Relaxed point defects in MnCo3Sc2 (R-3m)

Each is one defect in a periodic cell, named by the atoms that it adds and removes. Nearby atoms may have rearranged, and its site needn't be the most stable one. Unless it was free, the lattice is the bulk crystal's, which may come from another functional.

One Sc vacancy (Co24Mn8Sc15, net moment 52.2 μB), relaxed in r2SCAN:
47
Lattice="4.9101 8.5045 0 4.9101 -8.5045 0 0 5.6697 -8.2828" pbc="T T T"
Mn 2.462 1.422 -8.271
Mn 7.358 1.422 -8.271
Mn 4.91 5.661 -8.271
Sc 4.91 0.045 -7.716
Sc 2.494 4.23 -7.716
Sc 7.326 4.23 -7.716
Sc 4.91 8.504 -7.7
Co 1.219 6.373 -6.258
Co 8.601 6.373 -6.258
Co 4.91 12.767 -6.258
Co 2.462 -0.004 -6.201
Co 7.358 -0.004 -6.201
Co 1.228 2.134 -6.201
Co 3.689 2.13 -6.192
Co 6.131 2.13 -6.192
Co 8.592 2.134 -6.201
Co 4.91 4.245 -6.192
Co 3.676 6.374 -6.201
Co 6.144 6.374 -6.201
Sc 4.91 8.504 -4.676
Sc 4.91 -0.182 -4.625
Sc 2.297 4.343 -4.625
Sc 7.523 4.343 -4.625
Mn 2.447 -1.413 -4.129
Mn 0 2.825 -4.129
Mn 4.91 2.835 -4.133
Mn 2.463 7.092 -4.129
Sc 2.478 1.43 -3.59
Sc 7.343 1.43 -3.59
Sc 4.91 5.644 -3.59
Co 4.91 -7.083 -2.072
Co 1.231 -0.711 -2.072
Co 3.666 -0.669 -2.068
Co 6.154 -0.669 -2.068
Co 8.589 -0.711 -2.072
Co 4.91 1.423 -2.052
Co 1.253 3.509 -2.068
Co 3.687 3.541 -2.052
Co 6.133 3.541 -2.052
Co 8.567 3.509 -2.068
Co 2.497 5.664 -2.068
Co 7.323 5.664 -2.068
Sc 4.91 -2.835 -0.985
Sc 2.457 1.419 -0.542
Sc 7.363 1.419 -0.542
Sc 4.91 5.667 -0.542
Mn 4.91 8.504 -0.034

One Mn vacancy (Co24Mn7Sc16, net moment 47.4 μB), relaxed in r2SCAN:
47
Lattice="4.9101 8.5045 0 4.9101 -8.5045 0 0 5.6697 -8.2828" pbc="T T T"
Sc 4.91 -0.028 -7.718
Sc 2.431 4.266 -7.718
Sc 7.39 4.266 -7.718
Sc 4.91 8.504 -7.745
Co 4.91 -4.214 -6.201
Co 3.716 -2.145 -6.201
Co 6.104 -2.145 -6.201
Co 3.679 2.124 -6.213
Co 6.141 2.124 -6.213
Co 4.91 4.256 -6.213
Co 3.664 6.379 -6.222
Co 6.157 6.379 -6.222
Co 2.446 8.488 -6.222
Co 7.374 8.488 -6.222
Co 3.693 10.647 -6.222
Co 6.127 10.647 -6.222
Sc 4.91 0.004 -4.696
Sc 2.458 4.25 -4.696
Sc 7.362 4.25 -4.696
Sc 4.91 8.504 -4.718
Mn 2.455 -1.417 -4.141
Mn 0 2.835 -4.141
Mn 4.91 2.835 -4.141
Mn 2.455 7.087 -4.141
Sc 4.91 -2.835 -3.565
Sc 2.458 1.419 -3.587
Sc 7.362 1.419 -3.587
Sc 4.91 5.666 -3.587
Co 3.693 -4.977 -2.06
Co 6.127 -4.977 -2.06
Co 2.446 -2.818 -2.06
Co 7.374 -2.818 -2.06
Co 3.664 -0.71 -2.06
Co 6.157 -0.71 -2.06
Co 4.91 1.413 -2.07
Co 3.679 3.546 -2.07
Co 6.141 3.546 -2.07
Co 3.716 7.815 -2.082
Co 6.104 7.815 -2.082
Co 4.91 9.884 -2.082
Sc 2.431 1.403 -0.564
Sc 7.39 1.403 -0.564
Sc 4.91 5.698 -0.564
Sc 4.91 -2.835 -0.538
Mn 2.455 -4.252 0
Mn 4.91 0 0
Mn 2.455 4.252 0

One Co vacancy (Co23Mn8Sc16, net moment 49.3 μB), relaxed in r2SCAN:
47
Lattice="4.9101 8.5045 0 4.9101 -8.5045 0 0 5.6697 -8.2828" pbc="T T T"
Sc 2.455 4.274 -7.759
Sc 4.917 0.014 -7.741
Sc 7.365 4.273 -7.689
Sc 4.904 8.519 -7.741
Co 3.689 -2.126 -6.204
Co 2.455 0 -6.212
Co 3.689 2.126 -6.221
Co 6.144 2.122 -6.222
Co 0 4.252 -6.212
Co 4.91 4.252 -6.212
Co 1.234 6.382 -6.202
Co 3.676 6.382 -6.202
Co 6.131 6.378 -6.204
Co 2.455 8.504 -6.212
Co 3.676 10.626 -6.222
Co 6.131 10.631 -6.221
Sc 4.917 -0.014 -4.684
Sc 2.455 4.231 -4.736
Sc 7.365 4.231 -4.666
Sc 4.904 8.49 -4.684
Mn 2.455 -1.422 -4.125
Mn 7.365 -1.443 -4.098
Mn 0.005 2.827 -4.135
Mn 4.905 2.827 -4.135
Sc 4.882 -2.852 -3.581
Sc 2.455 1.422 -3.603
Sc 4.938 5.653 -3.581
Sc 7.365 1.39 -3.549
Co 3.701 -4.987 -2.067
Co 2.455 -2.835 -2.071
Co 3.701 -0.683 -2.074
Co 0 1.417 -2.071
Co 4.91 1.417 -2.071
Co 6.119 3.518 -2.067
Co 1.26 3.59 -2.105
Co 3.65 3.59 -2.105
Co 6.119 7.821 -2.074
Co 6.17 -0.755 -2.037
Co 8.56 -0.755 -2.037
Sc 4.882 -2.818 -0.56
Sc 2.455 1.445 -0.592
Sc 4.938 5.686 -0.56
Sc 7.365 1.412 -0.538
Mn 4.915 0.007 -0.006
Mn 9.816 0.007 -0.006
Mn 2.455 4.277 -0.044
Mn 7.365 4.257 -0.016
